Relaxed structures: PbSnO3/KNbO3 on Y0.5Bi0.5ScO3(001)

Each layer is strained to the substrate's lattice, and an alloy is one ordered cell. In a superlattice, the layers' middles were held while the interfaces relaxed.

Bulk PbSnO3, strained in its (001) plane, started from a⁻a⁻c⁺ tilts (PbSnO3), relaxed in r2SCAN:
{"group": "Pnma", "cell": {"a": 5.636, "b": 8.342, "c": 5.636}, "sites": [["O", "4c", 0.0067, 0.25, 0.0509], ["O", "8d", 0.2045, 0.0213, 0.7039], ["Pb", "4c", 0.0182, 0.75, 0.5045], ["Sn", "4a", 0, 0, 0]]}

Bulk PbSnO3, strained in its (001) plane, started from a⁻a⁻c⁻ tilts (PbSnO3), relaxed in r2SCAN:
{"group": "C2/c", "cell": {"a": 10.041, "b": 5.636, "c": 5.636, "beta": 123.7}, "sites": [["O", "4e", 0, 0.2879, 0.25], ["O", "8f", 0.2383, 0.05, 0.1887], ["Pb", "4e", 0, 0.261, 0.75], ["Sn", "4d", 0.25, 0.25, 0.5]]}

Bulk KNbO3, strained in its (001) plane, started from a⁻a⁻c⁻ tilts (KNbO3), relaxed in r2SCAN:
{"group": "P4/mmm", "cell": {"a": 3.985, "c": 4.0}, "sites": [["K", "1d", 0.5, 0.5, 0.5], ["Nb", "1a", 0, 0, 0], ["O", "1b", 0, 0, 0.5], ["O", "2f", 0, 0.5, 0]]}

A superlattice of the two layers (11 K, 11 Nb, 72 O, 13 Pb and 13 Sn atoms), relaxed in r2SCAN:
120
Lattice="5.636 0 0 0 5.636 0 0 -0.2114 49.1549" pbc="T T T"
Nb 5.622 0.008 0.03
O 4.21 1.358 -0.004
K 2.811 0.036 1.986
O 2.783 2.834 2.042
K 5.623 2.843 1.987
O 0.022 5.61 1.973
Nb 5.632 0.108 4.028
O 1.401 1.371 4.005
O 4.227 1.373 3.988
Nb 2.809 2.936 3.977
O 1.394 4.201 4.025
O 4.228 4.203 4.004
K 2.816 0.026 6.01
O 5.629 -0.002 6.002
O 2.819 2.806 6.01
K 5.632 2.844 6.01
Nb 0 0 8.001
O 1.409 1.409 8.001
O 4.227 1.409 8.001
Nb 2.818 2.818 8.001
O 1.409 4.227 8.001
O 4.227 4.227 8.001
O 0 0 10.002
K 2.818 0 10.002
K 0 2.818 10.002
O 2.818 2.818 10.002
Nb 0 0 12.002
O 1.409 1.409 12.002
O 4.227 1.409 12.002
Nb 2.818 2.818 12.002
O 1.409 4.227 12.002
O 4.227 4.227 12.002
O 0 0 14.002
K 2.818 0 14.002
K 0 2.818 14.002
O 2.818 2.818 14.002
Nb 5.536 -0.003 16
O 1.451 1.403 16.002
O 4.27 1.411 16.009
Nb 2.716 2.816 16.003
O 1.451 4.23 15.999
O 4.27 4.221 16.004
O 0.017 -0.014 18.006
K 2.824 -0.002 17.995
K 0.004 2.815 17.998
O 2.816 2.819 18.002
Nb 0.114 0.002 20.002
O 1.389 1.398 20.005
O 4.2 1.393 19.963
Nb 2.93 2.819 20.007
O 1.38 4.209 20.024
O 4.19 4.232 19.994
O 5.534 0.012 21.982
K 0.058 2.83 22.031
O 2.861 2.751 21.983
Pb 2.952 0.037 22.15
O 1.722 4.507 23.964
Sn 0.035 -0.009 24.093
O 3.973 1.121 24.115
O 1.186 1.644 24.143
Sn 2.839 2.81 24.093
O 4.481 3.986 24.154
Pb 2.776 -0.089 26.194
Pb 0.078 2.853 26.154
O 2.651 2.952 26.184
O 0.196 5.454 26.185
O 4.516 1.647 28.139
O 3.938 4.478 28.234
Sn 0.004 -0.045 28.269
O 1.699 1.083 28.305
Sn 2.826 2.775 28.269
O 1.135 3.903 28.401
Pb 2.875 -0.021 30.348
O 5.438 0.031 30.357
O 3.021 2.665 30.358
Pb 5.578 2.714 30.361
O 1.127 1.608 32.349
O 1.691 4.426 32.349
Sn 0 -0.081 32.447
Sn 2.818 2.737 32.447
O 3.945 1.047 32.544
O 4.509 3.865 32.544
O 0.213 -0.098 34.535
Pb 2.756 -0.098 34.535
Pb 0.062 2.72 34.535
O 2.605 2.72 34.535
O 4.509 1.576 36.526
O 3.945 4.394 36.526
Sn 0 -0.114 36.624
Sn 2.818 2.704 36.624
O 1.691 1.015 36.721
O 1.127 3.833 36.721
Pb 2.88 -0.13 38.712
O 5.423 -0.13 38.712
O 3.031 2.688 38.712
Pb 5.574 2.688 38.712
O 1.135 1.535 40.745
O 1.689 4.354 40.679
Sn 0.002 -0.149 40.801
Sn 2.821 2.667 40.798
O 3.953 0.984 40.91
O 4.515 3.793 40.874
Pb 0.056 2.701 42.875
O 2.628 2.775 42.89
O 0.191 5.342 42.896
Pb 2.758 5.417 42.899
O 4.52 1.522 44.865
Sn 5.631 -0.187 44.987
O 1.716 0.912 45.01
Sn 2.809 2.633 44.973
O 3.918 4.342 44.959
O 1.102 3.737 45.113
O 2.978 2.482 47.042
Pb 2.842 -0.141 47.06
O 5.503 -0.077 47.056
Pb 5.549 2.553 47.072
O 1.405 4.086 48.992
O 1.342 1.212 49.051
Sn 2.802 2.621 49.137
O 4.281 4.013 49.068
